Relaxed structures: amorphous SiO2/HfO2 with an oxide layer of 75% Ca and 25% Ge

Each slab has the added oxide between SiO2 below and HfO2 above. Learned potentials melted, quenched and relaxed it. DFT then relaxed only its middle, for up to 12 steps.

A slab (Ca6Ge2Hf24O106Si24), relaxed in r2SCAN:
162
Lattice="10.5 0 0 0 10.5 0 0 0 29" pbc="T T F"
O 8.038 7.598 5.388
O 9.515 9.741 5.411
O 1.297 8.131 5.474
O 1.598 0.231 5.638
O 1.614 5.299 5.591
O 8.597 4.931 5.774
O 2.584 2.646 5.888
O 6.602 9.758 5.867
Si 8.099 9.102 6.018
Si 0.568 9.525 5.971
O 4.185 0.449 6.349
Si 1.216 6.733 6.314
O 0.085 3.268 6.386
Si 1.607 3.85 6.396
Si 8.619 6.443 6.352
Si 2.69 1.112 6.471
Si 9.147 3.828 6.849
O 10.165 6.702 6.754
O 7.977 2.748 7.015
Si 5.559 10.349 7.007
O 2.138 6.81 7.65
O 8.351 9.051 7.63
O 0.426 9.484 7.598
O 7.773 6.522 7.725
O 6.371 1.012 7.754
O 2.039 4.202 7.914
O 2.243 1.185 8.04
O 9.152 0.88 8.215
Si 7.746 1.691 8.211
O 5.19 9.317 8.239
O 9.245 4.48 8.358
Si 9.56 9.828 8.385
Si 2.451 5.575 8.662
Si 8.066 5.465 8.905
O 4.051 5.562 8.908
O 6.657 4.666 8.985
O 4.288 0.715 9.477
Si 2.771 1.187 9.54
Si 4.947 9.763 9.749
O 7.391 2.021 9.771
Si 5.322 5.157 9.843
O 9.714 9.534 9.94
O 1.703 5.617 10.109
O 8.649 6.241 10.168
O 1.909 0.188 10.467
O 2.852 2.501 10.472
O 6.37 10.058 10.46
O 3.856 8.886 10.582
O 4.863 3.951 10.76
Si 6.747 1.078 10.945
O 5.809 6.282 10.946
O 1.216 8.408 11.265
Si 10.256 9.21 11.434
Si 2.496 9.423 11.361
Si 4.176 2.714 11.469
O 5.365 1.624 11.6
Si 1.493 5.435 11.721
Si 9.048 6.621 11.666
O 9.113 8.182 11.985
O 7.839 0.992 12.088
O 10.467 6 12.096
O 1.302 3.997 12.404
Si 6.23 6.156 12.533
O 10.482 10.362 12.493
Ca 1.099 1.837 12.562
O 2.76 5.971 12.603
O 7.91 5.969 12.636
O 3.558 2.745 12.941
O 2.847 9.849 12.861
O 5.644 4.769 13.166
O 9.489 2.412 13.543
O 5.859 7.353 13.502
Si 8.117 1.61 13.558
Ca 3.594 7.812 13.93
O 6.8 2.499 13.992
Ca 9.773 4.514 14.009
Hf 3.015 4.469 14.127
O 8.023 0.323 14.53
Si 6.163 3.913 14.5
Ca 0.954 9.87 14.506
Ca 4.087 1.111 14.683
O 1.242 7.726 14.66
O 1.795 1.553 14.84
O 1.292 4.348 15.106
O 4.727 3.576 15.191
O 7.364 4.774 15.174
Ca 7.516 7.131 15.208
O 3.226 6.035 15.325
O 3.966 9.36 15.521
O 9.688 6.034 15.825
Hf 1.294 6.399 15.981
O 9.886 9.99 16.239
Ge 8.162 10.368 16.191
O 6.969 9.068 16.287
Hf 1.034 2.365 16.513
O 9.727 3.167 16.639
O 5.085 0.917 16.848
Hf 5.055 9.461 17.049
Hf 8.677 4.784 17.133
O 7.092 6.533 17.442
O 7.636 0.911 17.495
O 2.117 3.593 17.495
O 1.663 0.566 17.55
O 1.522 7.625 17.623
O 6.877 3.989 17.679
Hf 0.306 9.511 18.082
Hf 5.815 2.331 18.178
O 4.495 6.84 18.183
Ge 5.768 5.543 18.279
O 9.039 8.698 18.464
O 4.678 4.16 18.56
O 9.305 5.726 18.736
O 3.899 9.376 18.696
O 9.984 0.469 19.089
O 4.114 1.909 19.217
Hf 2.847 7.446 19.188
Hf 2.831 3.731 19.324
Hf 8.063 7.165 19.306
Hf 8.097 0.148 19.393
Hf 2.753 0.493 19.35
O 6.845 1.782 19.75
O 2.119 5.621 19.683
O 6.573 5.815 19.833
O 6.914 9.027 19.789
O 1.573 9.136 19.759
O 1.642 2.141 19.856
O 2.833 0.328 21.454
O 8.084 0.328 21.459
O 2.831 3.828 21.456
O 8.083 3.828 21.46
O 2.833 7.328 21.453
O 8.085 7.327 21.459
O 0.305 0.328 21.647
O 5.557 7.327 21.65
O 5.555 0.328 21.651
O 0.303 3.829 21.651
O 5.553 3.826 21.65
O 0.304 7.328 21.65
Hf 1.419 2.079 21.938
Hf 6.671 2.078 21.943
Hf 1.419 5.579 21.937
Hf 6.67 5.576 21.941
Hf 1.42 9.078 21.935
Hf 6.671 9.077 21.94
Hf 4.083 0.326 23.04
Hf 9.336 0.326 23.042
Hf 4.082 3.825 23.041
Hf 9.333 3.827 23.044
Hf 4.084 7.326 23.038
Hf 9.334 7.328 23.043
O 2.788 2.079 23.413
O 8.04 2.08 23.418
O 2.787 5.582 23.412
O 8.038 5.579 23.417
O 2.789 9.081 23.41
O 8.039 9.08 23.416
O 5.23 2.077 23.468
O 10.481 2.076 23.464
O 5.228 5.575 23.463
O 10.481 5.578 23.465
O 5.23 9.076 23.463
O 10.482 9.078 23.463

A slab (Ca6Ge2Hf24O106Si24), relaxed in r2SCAN:
162
Lattice="10.5 0 0 0 10.5 0 0 0 29" pbc="T T F"
O 3.55 8.438 5.427
O 6.117 7.909 5.489
O 0.806 8.001 5.622
O 8.722 7.001 5.66
O 2.307 5.9 5.869
Si 2.321 7.546 6.05
O 5.354 0.035 6.087
O 6.654 5.325 6.13
Si 4.986 8.916 6.114
Si 7.18 6.887 6.22
O 6.625 2.439 6.491
Si 10.06 7.42 6.526
Si 6.469 0.862 7.011
O 7.717 10.283 6.955
O 0.992 3.598 7.062
Si 6.401 3.985 7.072
Si 1.484 5.181 7.117
O 0.138 6.085 7.287
O 4.889 4.062 7.642
O 9.618 8.591 7.578
O 7.299 7.582 7.705
O 2.421 7.739 7.664
O 4.834 8.659 7.72
Si 8.091 9.01 7.943
O 7.447 4.266 8.271
O 2.571 5.163 8.343
Si 1.266 2.675 8.397
O 0.709 1.144 8.51
Si 3.432 8.661 8.514
O 2.777 10.134 8.507
O 6.251 1.048 8.636
O 2.889 2.609 8.588
Si 3.678 4.028 8.709
O 7.801 9.526 9.445
Si 1.6 0.189 9.495
O 0.694 3.497 9.686
Si 7.45 4.869 9.782
Si 6.776 0.195 9.923
O 3.574 7.963 9.94
O 9.061 5.056 10.005
O 4.365 4.103 10.161
O 6.621 6.126 10.234
O 0.724 9.535 10.246
O 5.481 10.033 10.636
O 2.228 1.079 10.705
O 7.032 3.554 10.681
Si 10.142 4.116 10.723
O 7.56 1.052 11.045
Si 3.333 7.446 11.428
O 9.434 2.867 11.509
Si 7.851 2.538 11.591
O 3.508 5.885 11.641
Si 4.174 4.422 11.734
O 9.864 7.698 11.722
Si 0.585 8.761 11.677
O 0.301 5.113 11.825
O 1.895 7.864 11.952
Si 2.803 1.518 12.131
O 3.378 3.056 12.239
Ca 6.592 6.979 12.202
Si 5.101 9.797 12.201
O 4.431 8.265 12.328
O 3.933 0.404 12.542
Si 9.895 6.267 12.561
O 5.526 4.706 12.682
O 8.384 5.913 12.957
O 0.537 9.739 12.95
O 7.321 2.74 13.128
O 6.359 9.624 13.132
O 1.575 1.581 13.227
Si 6.289 3.8 13.846
Si 0.518 0.495 13.992
O 0.106 6.509 14.005
O 9.492 0.897 14.202
O 2.956 5.217 14.184
O 4.998 2.992 14.409
Ca 2.603 3.062 14.844
Ca 7.824 9.666 14.814
Ge 1.58 5.925 14.884
O 7.096 4.296 15.157
O 3.726 0.851 15.255
Ca 3.153 9.253 15.34
O 1.221 0.255 15.417
Ca 8.637 6.087 15.359
Ge 5.161 1.66 15.527
Ca 8.743 2.516 15.458
O 6.736 0.941 15.628
O 0.855 4.403 15.589
O 7.124 7.683 15.568
O 1.786 7.474 15.696
O 5.165 2.436 17.155
O 10.348 2.369 17.223
O 2.401 2.511 17.283
O 5.269 5.913 17.333
O 10.38 6.046 17.337
O 5.261 9.432 17.255
O 7.77 5.799 17.426
O 0.012 9.34 17.395
O 2.524 9.424 17.447
O 7.817 9.561 17.399
O 7.687 2.466 17.503
Hf 6.477 7.659 17.482
Hf 1.123 0.626 17.567
O 2.429 5.802 17.562
Hf 1.103 4.194 17.678
Hf 6.432 4.233 17.723
Hf 1.199 7.647 17.735
Hf 6.52 0.595 17.801
Hf 3.699 2.42 18.892
Hf 3.878 5.925 18.917
Hf 3.892 9.406 18.922
Hf 9.147 9.383 18.938
Hf 9.104 2.41 18.955
Hf 9.084 5.965 18.96
O 4.959 0.714 19.102
O 10.227 0.676 19.096
O 4.941 4.098 19.081
O 10.174 4.167 19.117
O 4.965 7.684 19.067
O 2.401 0.729 19.292
O 7.692 7.677 19.256
O 10.245 7.659 19.27
O 7.718 0.677 19.418
O 2.397 4.058 19.395
O 7.635 4.196 19.398
O 2.465 7.678 19.373
O 3.572 2.424 21.049
O 8.821 2.421 21.048
O 3.573 5.913 21.048
O 8.821 5.918 21.047
O 3.575 9.414 21.043
O 8.827 9.416 21.047
O 1.042 2.417 21.238
O 6.292 2.418 21.242
O 1.043 5.916 21.239
O 6.293 5.916 21.244
O 1.047 9.417 21.246
O 6.298 9.415 21.236
Hf 2.159 0.668 21.528
Hf 7.41 0.668 21.524
Hf 2.162 4.167 21.53
Hf 7.411 4.167 21.53
Hf 2.162 7.665 21.526
Hf 7.413 7.666 21.529
Hf 4.824 2.417 22.634
Hf 10.073 2.417 22.632
Hf 4.824 5.915 22.635
Hf 10.075 5.916 22.633
Hf 4.827 9.414 22.627
Hf 10.074 9.415 22.635
O 3.527 0.669 22.999
O 5.969 0.664 23.049
O 8.775 0.67 23
O 3.528 4.174 23.008
O 8.779 4.174 23.005
O 3.531 7.667 22.998
O 8.781 7.668 23.005
O 0.718 0.668 23.057
O 0.722 4.164 23.056
O 5.972 4.163 23.059
O 0.724 7.664 23.055
O 5.974 7.668 23.056

A slab (Ca6Ge2Hf24O106Si24), relaxed in r2SCAN:
162
Lattice="10.5 0 0 0 10.5 0 0 0 29" pbc="T T F"
O 10.174 3.996 5.362
O 0.719 6.55 5.43
O 10.313 9.225 5.523
O 7.575 3.194 5.664
O 2.319 4.42 5.74
O 6.128 1.006 5.84
O 9.475 1.37 5.753
O 4.923 3.544 6.015
Si 0.816 5 5.994
Si 9.132 2.937 6.07
Si 0.765 8.012 6.133
O 2.261 8.677 6.194
Si 6.217 2.586 6.341
O 4.152 6.164 6.283
Si 10.264 0.127 6.407
O 5.412 8.695 6.417
Si 3.755 4.588 6.513
O 3.888 0.28 6.593
O 1.303 0.606 6.623
Si 5.433 10.312 6.734
Si 2.505 10.096 6.996
Si 4.936 7.294 7.159
O 0.504 5.069 7.592
O 6.242 6.45 7.606
O 9.269 3.171 7.674
O 0.287 7.834 7.678
O 9.679 10.195 7.87
O 6.409 2.52 7.966
O 8.171 8.088 8.027
O 3.454 4.271 8.077
O 6.099 10.469 8.217
Si 9.619 8.668 8.428
Si 9.75 4.507 8.46
O 4.032 7.667 8.463
O 8.523 5.543 8.586
Si 7.463 6.754 8.599
O 2.544 9.824 8.588
Si 6.594 1.3 9.027
O 8.105 1.089 9.505
Si 3.408 8.753 9.5
Si 3.077 4.146 9.629
O 1.948 3.002 9.875
O 10.19 4.263 9.976
O 9.873 8.558 10.019
O 6.895 6.965 10.066
O 2.454 5.513 10.228
O 5.632 1.54 10.3
O 4.41 3.806 10.459
O 4.573 9.364 10.469
O 2.425 8.037 10.572
O 10.344 1.737 10.809
Si 0.61 3.213 10.792
Si 8.716 1.586 10.91
O 8.033 3.035 11.184
Si 4.79 2.482 11.32
Si 2.143 6.629 11.324
Si 10.028 8.011 11.523
Si 7.177 6.852 11.641
O 0.567 6.763 11.716
O 8.33 0.476 12.004
O 8.702 7.243 12.022
Si 5.107 9.213 12.001
O 3.546 1.849 12.087
O 6.988 5.309 12.06
O 6.287 8.069 12.215
O 0.812 3.593 12.321
Si 7.264 3.739 12.439
O 10.41 9.226 12.532
O 5.796 3.005 12.55
O 2.84 6.289 12.757
O 5.54 10.491 12.831
Ca 1.518 1.256 12.893
O 3.98 8.512 12.952
Ge 9.219 10.313 13.359
Ca 9.989 5.078 13.574
O 8.184 3.572 13.722
Si 3.797 7.127 13.789
O 5.137 6.249 14.047
O 10.152 1.032 14.126
Ca 4.527 1.588 14.121
O 8.188 9.481 14.419
O 8.01 6.18 14.634
O 2.603 0.302 14.699
Ca 6.05 9.364 14.719
O 3.291 7.665 15.213
Ge 6.419 6.045 15.258
Ca 9.145 2.529 15.444
O 0.167 4.301 15.604
O 5.672 0.759 15.812
Ca 8.875 7.892 15.762
O 0.592 8.232 15.856
Hf 2.285 9.279 15.864
O 6.061 4.622 16.194
O 6.316 7.564 16.257
Hf 0.221 4.663 17.497
O 4.012 9.542 17.487
O 9.454 3.01 17.623
O 9.428 6.275 17.625
O 9.196 9.173 17.621
Hf 5.286 0.9 17.696
O 4.047 2.628 17.664
O 1.553 6.313 17.678
O 1.512 9.666 17.709
O 4.48 6.13 17.94
Hf 5.407 4.192 18.03
Hf 0.388 8.003 18.014
Hf 5.412 8.027 18.079
O 6.614 2.333 18.244
O 6.479 9.901 18.341
O 1.75 4.152 18.849
O 7.054 4.648 19.079
Hf 8.347 2.784 19.215
Hf 2.881 6.136 19.218
O 7.025 7.628 19.183
Hf 8.231 9.534 19.242
Hf 2.768 9.763 19.319
Hf 2.841 2.557 19.364
Hf 8.357 6.144 19.357
O 1.726 0.984 19.507
O 1.767 7.934 19.566
O 4.29 0.836 19.684
O 8.964 0.902 19.681
O 4.2 4.351 19.775
O 9.558 4.465 19.779
O 9.561 7.893 19.797
O 4.249 7.964 19.75
O 3.073 2.663 21.418
O 8.324 2.666 21.423
O 3.064 6.149 21.421
O 8.314 6.15 21.423
O 3.071 9.653 21.42
O 8.323 9.653 21.421
O 0.347 2.655 21.613
O 5.598 2.659 21.616
O 0.341 6.152 21.617
O 5.59 6.158 21.622
O 0.348 9.65 21.61
O 5.593 9.654 21.617
Hf 4.483 0.908 21.905
Hf 9.734 0.902 21.903
Hf 4.477 4.406 21.908
Hf 9.724 4.402 21.909
Hf 4.477 7.905 21.908
Hf 9.729 7.901 21.905
Hf 1.815 2.655 23.001
Hf 7.066 2.658 23.005
Hf 1.81 6.15 23.005
Hf 7.061 6.155 23.009
Hf 1.814 9.65 23.001
Hf 7.064 9.655 23.003
O 0.666 0.9 23.428
O 3.105 0.906 23.369
O 5.917 0.906 23.431
O 8.357 0.907 23.37
O 0.66 4.402 23.435
O 3.101 4.404 23.379
O 5.91 4.406 23.437
O 8.351 4.406 23.384
O 0.662 7.903 23.433
O 3.102 7.903 23.376
O 5.912 7.91 23.438
O 8.354 7.903 23.374

A slab (Ca6Ge2Hf24O106Si24), relaxed in r2SCAN:
162
Lattice="10.5 0 0 0 10.5 0 0 0 29" pbc="T T F"
O 3.506 0.895 5.333
O 6.03 0.002 5.461
O 0.724 1.404 5.484
O 8.492 1.073 5.561
O 3.828 8.836 5.772
Si 4.524 10.298 5.997
Si 2.151 1.126 6.216
Si 9.848 1.529 6.341
O 1.508 7.546 6.334
Si 7.138 0.727 6.406
O 4.62 3.964 6.446
O 7.426 4.479 6.39
O 1.972 4.996 6.543
O 9.909 5.659 6.624
O 9.697 3.078 6.747
Si 2.565 8.672 6.817
O 1.912 10.171 6.938
O 6.497 2.115 6.977
Si 6.124 3.7 7.049
Si 0.924 6.165 7.008
O 2.488 2.455 7.112
Si 3.104 3.962 7.113
Si 8.919 4.444 7.096
O 4.598 0.019 7.635
O 7.571 10.186 7.59
O 9.974 0.565 7.654
O 3.237 8.404 8.291
Si 8.942 10.105 8.472
O 6.092 4.233 8.592
O 3.309 4.565 8.578
O 0.801 6.593 8.577
O 8.658 4.427 8.714
O 9.435 8.549 8.707
Si 4.135 9.627 8.919
Si 4.671 4.376 9.414
O 7.048 6.701 9.38
Si 10.387 7.504 9.543
Si 8.162 5.562 9.787
O 5.173 8.563 9.803
O 8.603 0.245 9.935
O 3.697 0.249 9.985
O 4.504 2.896 10.019
O 4.685 5.816 10.118
O 9.435 6.448 10.329
Si 5.71 7.078 10.26
O 0.856 8.23 10.617
Si 3.672 1.71 10.735
O 2.107 2.124 10.777
O 7.621 4.766 11.058
O 9.911 2.147 11.165
Si 8.561 1.198 11.27
O 7.116 1.917 11.47
Si 0.873 1.694 11.745
O 0.93 0.065 11.803
O 6.057 6.758 11.867
Si 0.777 8.993 12.048
O 4.448 1.642 12.159
Si 6.695 5.236 12.315
O 5.744 3.929 12.545
O 8.816 0.39 12.635
Si 5.947 2.272 12.602
O 9.819 8.527 12.669
O 1.236 2.347 13.159
O 1.785 8.462 13.168
Ca 9.646 6.278 13.466
Si 8.835 9.542 13.527
O 7.612 5.557 13.554
O 7.405 8.971 13.752
O 6.125 1.647 14.044
Ca 5.424 8.102 14.14
O 3.845 9.721 14.121
O 0.138 4.465 14.346
Si 0.697 2.98 14.577
O 3.141 5.261 14.551
Si 2.421 9.172 14.553
Ca 3.851 1.437 14.87
O 1.668 0.09 15.009
O 9.461 9.915 15.006
O 10.021 1.959 15.114
Ca 7.213 0.21 15.528
O 1.962 2.856 15.616
Ge 4.341 5.044 15.718
Ca 1.321 5.832 15.735
O 5.442 6.405 15.705
O 9.358 6.935 15.664
O 2.219 8.076 15.707
Ca 7.474 5.532 15.751
Ge 0.183 0.412 15.906
O 5.446 3.658 15.885
O 5.77 9.188 16.019
O 3.44 4.64 17.314
O 0.369 9.59 17.276
O 0.367 1.545 17.409
O 7.545 1.73 17.372
O 4.005 1.931 17.447
Hf 9.23 7.917 17.411
O 7.98 9.592 17.439
O 7.359 7.022 17.529
O 0.399 4.188 17.555
O 7.624 4.248 17.613
O 0.642 6.974 17.597
Hf 5.607 8.194 17.643
O 3.771 9.65 17.646
Hf 2.171 2.925 17.741
O 3.887 7.119 17.671
Hf 5.872 2.892 17.772
Hf 2.253 8.231 17.866
Hf 9.231 2.916 17.971
Hf 7.55 0.178 19.042
Hf 0.398 0.205 19.143
Hf 3.973 0.44 19.069
Hf 0.497 5.58 19.128
Hf 3.899 5.649 19.127
Hf 7.419 5.659 19.125
O 9.22 6.642 19.12
O 2.16 1.442 19.181
O 5.796 1.383 19.184
O 9.217 1.461 19.351
O 5.618 4.105 19.376
O 5.677 6.631 19.362
O 5.828 9.377 19.393
O 2.22 4.122 19.49
O 2.207 6.718 19.463
O 2.038 9.406 19.541
O 9.253 4.125 19.582
O 9.311 9.384 19.568
O 0.468 0.014 21.199
O 3.964 0.012 21.203
O 7.467 0.013 21.205
O 0.47 5.263 21.195
O 3.955 5.263 21.195
O 7.46 5.262 21.191
O 0.469 2.736 21.398
O 3.966 2.736 21.396
O 7.471 2.737 21.393
O 0.463 7.988 21.391
O 3.962 7.987 21.396
O 7.464 7.987 21.388
Hf 2.217 3.854 21.684
Hf 5.717 3.852 21.677
Hf 9.22 3.851 21.68
Hf 2.213 9.104 21.684
Hf 5.714 9.104 21.687
Hf 9.215 9.104 21.683
Hf 0.469 1.265 22.787
Hf 3.968 1.267 22.787
Hf 7.469 1.269 22.787
Hf 0.463 6.518 22.78
Hf 3.96 6.514 22.781
Hf 7.462 6.517 22.776
O 5.71 5.223 23.146
O 9.213 5.226 23.147
O 2.22 2.416 23.214
O 5.721 2.416 23.206
O 9.218 2.417 23.213
O 2.213 5.224 23.157
O 2.209 7.667 23.21
O 5.715 7.664 23.209
O 9.21 7.666 23.207
O 2.216 10.473 23.159
O 5.717 10.474 23.16
O 9.222 10.474 23.157

A slab (Ca6Ge2Hf24O106Si24), relaxed in r2SCAN:
162
Lattice="10.5 0 0 0 10.5 0 0 0 29" pbc="T T F"
O 4.682 3.587 5.413
O 3.889 1.062 5.497
O 7.399 4.626 5.525
O 5.248 6.187 5.49
O 4.439 8.883 5.587
O 2.062 2.992 5.85
O 0.279 1.008 5.93
Si 5.783 4.693 5.908
Si 3.622 2.554 6.136
O 9.86 3.636 6.101
O 8.658 9.953 6.186
O 9.553 6.292 6.259
Si 5.192 7.603 6.285
Si 4.602 10.347 6.294
Si 0.587 2.57 6.422
Si 8.778 4.847 6.425
O 6.201 0.14 6.462
O 6.732 8.081 6.562
O 0.325 8.695 6.697
Si 10.162 10.208 6.727
Si 7.301 9.563 6.965
Si 10.303 7.266 7.351
O 5.727 4.439 7.501
O 4.367 7.405 7.655
O 3.867 2.398 7.756
O 4.069 10.345 7.84
O 0.714 2.523 8.037
O 8.222 4.952 7.972
O 1.017 6.368 7.966
O 10.142 0.188 8.281
O 9.318 7.638 8.595
O 7.586 9.566 8.567
Si 6.739 4.906 8.658
Si 4.22 1.172 8.782
Si 10.347 1.604 9.048
Si 4.479 6.776 9.129
O 5.87 1.419 9.158
O 6.002 6.174 9.234
O 8.717 2.017 9.279
O 3.205 5.825 9.347
Si 1.593 6.078 9.472
Si 8.446 8.623 9.587
O 6.868 3.804 9.84
Si 7.169 2.155 9.891
O 3.492 1.32 10.182
O 0.873 4.909 10.322
O 1.342 7.428 10.321
O 4.732 7.837 10.327
O 0.635 1.573 10.404
O 7.426 7.857 10.602
O 9.316 9.522 10.628
O 2.124 9.792 10.843
Si 6.022 7.41 11.306
Si 2.951 0.517 11.458
O 7.164 1.903 11.477
Si 1.694 8.392 11.533
Si 0.562 1.792 12.003
Si 1.015 4.734 11.98
O 5.991 5.978 11.983
Si 9.649 9.641 12.242
O 0.204 3.312 12.305
Ca 7.31 4.17 12.325
O 2.502 4.861 12.444
O 2.995 7.91 12.38
O 4.15 10.41 12.39
O 2.088 1.44 12.455
O 0.453 8.71 12.506
O 10.02 0.713 12.579
O 5.678 8.459 12.569
O 10.491 5.791 12.728
Ca 6.688 0.152 12.765
Si 4.146 8.865 13.011
O 8.406 9.306 13.162
Ca 4.233 5.466 13.682
O 6.013 4.027 14.14
O 8.66 4.678 14.24
Si 10.016 5.627 14.293
O 3.929 8.765 14.559
O 6.028 0.098 14.885
O 0.593 4.754 15.148
O 9.743 6.983 15.074
Ca 4.852 2.34 15.164
O 3.191 3.672 15.169
Ca 8.028 8.313 15.166
Hf 7.216 4.592 15.65
O 3.227 6.319 15.728
Ge 2.206 4.889 15.805
O 6.696 6.494 15.764
Hf 4.74 9.777 16.071
O 3.568 0.84 16.423
O 6.48 2.897 16.578
Ca 10.3 6.836 17.416
O 5.014 8.146 17.386
O 8.314 8.108 17.439
O 1.78 5.228 17.529
O 8.257 5.293 17.488
O 1.807 7.939 17.592
O 5.718 0.089 17.672
O 8.735 0.263 17.729
O 8.887 2.755 17.695
O 1.492 0.184 17.83
O 5.144 5.483 17.769
Hf 3.394 6.767 17.848
Hf 6.82 6.786 17.897
Ge 3.016 1.358 18.047
Hf 7.123 1.564 17.981
O 1.702 2.606 18.035
Hf 10.396 1.493 18.288
O 4.215 2.63 18.524
Hf 8.639 4.171 19.2
Hf 1.605 9.171 19.182
Hf 8.601 9.301 19.176
Hf 1.451 4.233 19.293
Hf 5.194 4.162 19.26
O 10.309 8.26 19.267
Hf 5.203 9.4 19.275
O 6.908 3.002 19.384
O 6.79 8.189 19.448
O 3.412 0.289 19.511
O 10.366 5.467 19.546
O 3.496 8.167 19.456
O 3.313 5.313 19.642
O 10.351 2.962 19.687
O 6.929 5.527 19.681
O 10.311 0.22 19.784
O 6.945 0.279 19.754
O 1.626 4.345 21.356
O 5.125 4.344 21.356
O 8.62 4.346 21.359
O 1.636 9.595 21.352
O 5.137 9.594 21.357
O 8.631 9.597 21.353
O 1.628 1.624 21.546
O 8.629 1.627 21.55
O 5.13 1.623 21.553
O 1.63 6.873 21.55
O 5.132 6.874 21.552
O 8.631 6.874 21.551
Hf 3.379 0.51 21.836
Hf 6.88 0.51 21.839
Hf 10.378 0.512 21.832
Hf 3.379 5.761 21.837
Hf 6.879 5.759 21.84
Hf 10.379 5.761 21.839
Hf 1.626 3.096 22.939
Hf 5.126 3.098 22.942
Hf 8.626 3.096 22.943
Hf 1.632 8.348 22.938
Hf 5.134 8.347 22.943
Hf 8.633 8.347 22.94
O 3.375 4.395 23.314
O 6.869 4.392 23.317
O 10.371 4.392 23.313
O 3.384 9.646 23.314
O 6.885 9.643 23.315
O 10.382 9.643 23.305
O 6.878 1.95 23.367
O 10.378 1.949 23.363
O 3.374 1.952 23.362
O 3.381 7.204 23.362
O 6.883 7.2 23.367
O 10.383 7.201 23.366

A slab (Ca6Ge2Hf24O106Si24), relaxed in r2SCAN:
162
Lattice="10.5 0 0 0 10.5 0 0 0 29" pbc="T T F"
O 6.951 3.549 5.345
O 6.337 0.711 5.415
O 4.456 2.57 5.716
O 8.089 6.135 5.671
O 9.718 8.455 5.728
Si 6.037 2.273 5.856
O 7.079 8.586 5.897
O 1.895 8.942 5.879
O 0.237 0.528 6.022
Si 7.242 4.876 6.317
Si 8.378 7.651 6.263
Si 0.393 9.435 6.321
Si 6.135 9.835 6.336
O 2.039 2.406 6.352
O 3.613 6.975 6.406
O 4.548 9.423 6.386
O 5.799 5.492 6.711
Si 3.227 8.515 6.734
O 9.952 2.892 6.843
Si 0.662 1.818 6.928
Si 3.451 2.865 6.971
O 3.433 4.455 7.253
Si 4.321 5.8 7.277
O 6.229 2.314 7.454
O 8.01 4.345 7.662
O 8.595 7.397 7.85
O 6.647 10.227 7.834
O 0.296 9.447 7.934
Si 8.977 3.139 8.126
O 2.76 8.645 8.308
O 3.767 2.085 8.388
Si 6.831 1.205 8.455
O 0.946 1.65 8.539
O 8.358 1.677 8.557
O 4.397 6.359 8.773
Si 1.286 8.733 8.995
O 0.512 7.299 9.172
Si 9.363 7.382 9.286
O 9.828 3.557 9.413
O 3.987 10.401 9.657
Si 4.36 1.454 9.762
O 5.997 1.463 9.816
Si 0.502 2.522 9.843
O 9.096 8.803 10.102
O 8.859 6.167 10.221
O 1.732 3.437 10.285
Si 3.942 6.452 10.306
O 2.411 5.956 10.434
O 1.742 9.338 10.448
O 4.094 7.995 10.737
Si 3.364 9.402 10.75
O 10.469 1.604 11.047
O 3.892 1.973 11.241
Si 1.74 4.732 11.26
O 4.771 5.583 11.387
Si 9.148 8.89 11.725
O 0.275 5.11 11.76
Si 9.343 5.897 11.789
O 3.764 10.075 12.195
O 9.682 7.444 12.294
O 10.238 9.941 12.417
Si 0.263 0.983 12.507
O 2.71 4.302 12.485
O 7.799 9.166 12.505
Si 3.409 1.145 12.58
O 8.331 5.17 12.744
O 1.839 1.167 12.821
Si 3.986 5.279 12.812
O 3.265 6.657 13.298
Ca 6.181 10.328 13.299
O 7.508 1.516 13.744
O 10.083 1.742 13.748
Ca 7.029 3.744 13.747
O 4.997 4.62 13.823
O 4.355 1.447 13.868
Ca 9.173 8.647 14.483
O 0.738 7.688 14.639
Si 8.785 1.543 14.722
Ge 2.439 7.385 14.681
O 3.532 8.731 14.941
O 6.686 9.547 15.38
O 9.049 0.204 15.63
Ge 4.488 1.796 15.685
O 8.604 2.832 15.714
O 5.878 2.846 15.905
Ca 4.601 4.899 15.985
O 2.585 6.261 16.049
O 3.137 2.829 16.128
O 5.992 6.764 16.126
Hf 5.133 8.552 16.127
Ca 0.019 6.32 16.297
O 4.437 0.311 16.589
O 8.702 7.913 16.673
Hf 7.872 9.924 17.139
Hf 7.599 3.159 17.443
O 8.786 5.013 17.436
O 6.294 4.737 17.713
Hf 7.431 6.581 17.73
O 1.052 8.034 17.73
O 3.826 8.158 17.708
Ca 2.453 10.04 17.714
O 7.008 1.185 17.817
O 1.181 1.445 17.769
O 1.015 4.874 17.813
O 6.447 8.595 17.878
Hf 2.322 3.138 17.986
O 3.586 4.841 18.04
Hf 2.533 6.593 18.239
O 9.312 10.062 18.624
O 9.154 2.893 18.864
O 3.914 2.549 18.994
Hf 10.11 4.809 19.23
O 9.137 6.72 19.191
Hf 5.422 1.19 19.327
Hf 10.444 1.268 19.288
Hf 10.376 8.335 19.298
O 4.033 10.19 19.339
Hf 5.116 4.816 19.376
Hf 5.045 8.463 19.412
O 6.446 6.496 19.621
O 3.937 6.644 19.711
O 1.091 3.106 19.78
O 6.376 3.093 19.773
O 1.145 6.545 19.817
O 1.084 10.042 19.803
O 6.486 10.026 19.917
O 0.003 1.309 21.437
O 5.252 1.31 21.444
O 0.003 4.81 21.438
O 5.253 4.809 21.444
O 0.004 8.309 21.439
O 5.253 8.308 21.443
O 2.53 1.304 21.639
O 7.779 1.304 21.639
O 2.531 4.805 21.637
O 7.779 4.805 21.638
O 2.532 8.305 21.635
O 7.781 8.304 21.639
Hf 1.418 3.054 21.922
Hf 6.667 3.055 21.927
Hf 1.418 6.554 21.921
Hf 6.667 6.554 21.927
Hf 1.419 10.054 21.922
Hf 6.668 10.053 21.928
Hf 4.003 1.303 23.028
Hf 9.256 1.304 23.023
Hf 4.003 4.804 23.027
Hf 9.255 4.804 23.024
Hf 4.003 8.303 23.026
Hf 9.256 8.303 23.025
O 0.05 3.056 23.394
O 2.858 3.055 23.45
O 5.299 3.056 23.401
O 8.11 3.055 23.45
O 0.051 6.557 23.396
O 2.857 6.554 23.449
O 5.299 6.557 23.401
O 0.05 10.058 23.395
O 5.299 10.056 23.4
O 8.11 6.553 23.452
O 2.858 10.054 23.45
O 8.11 10.054 23.451
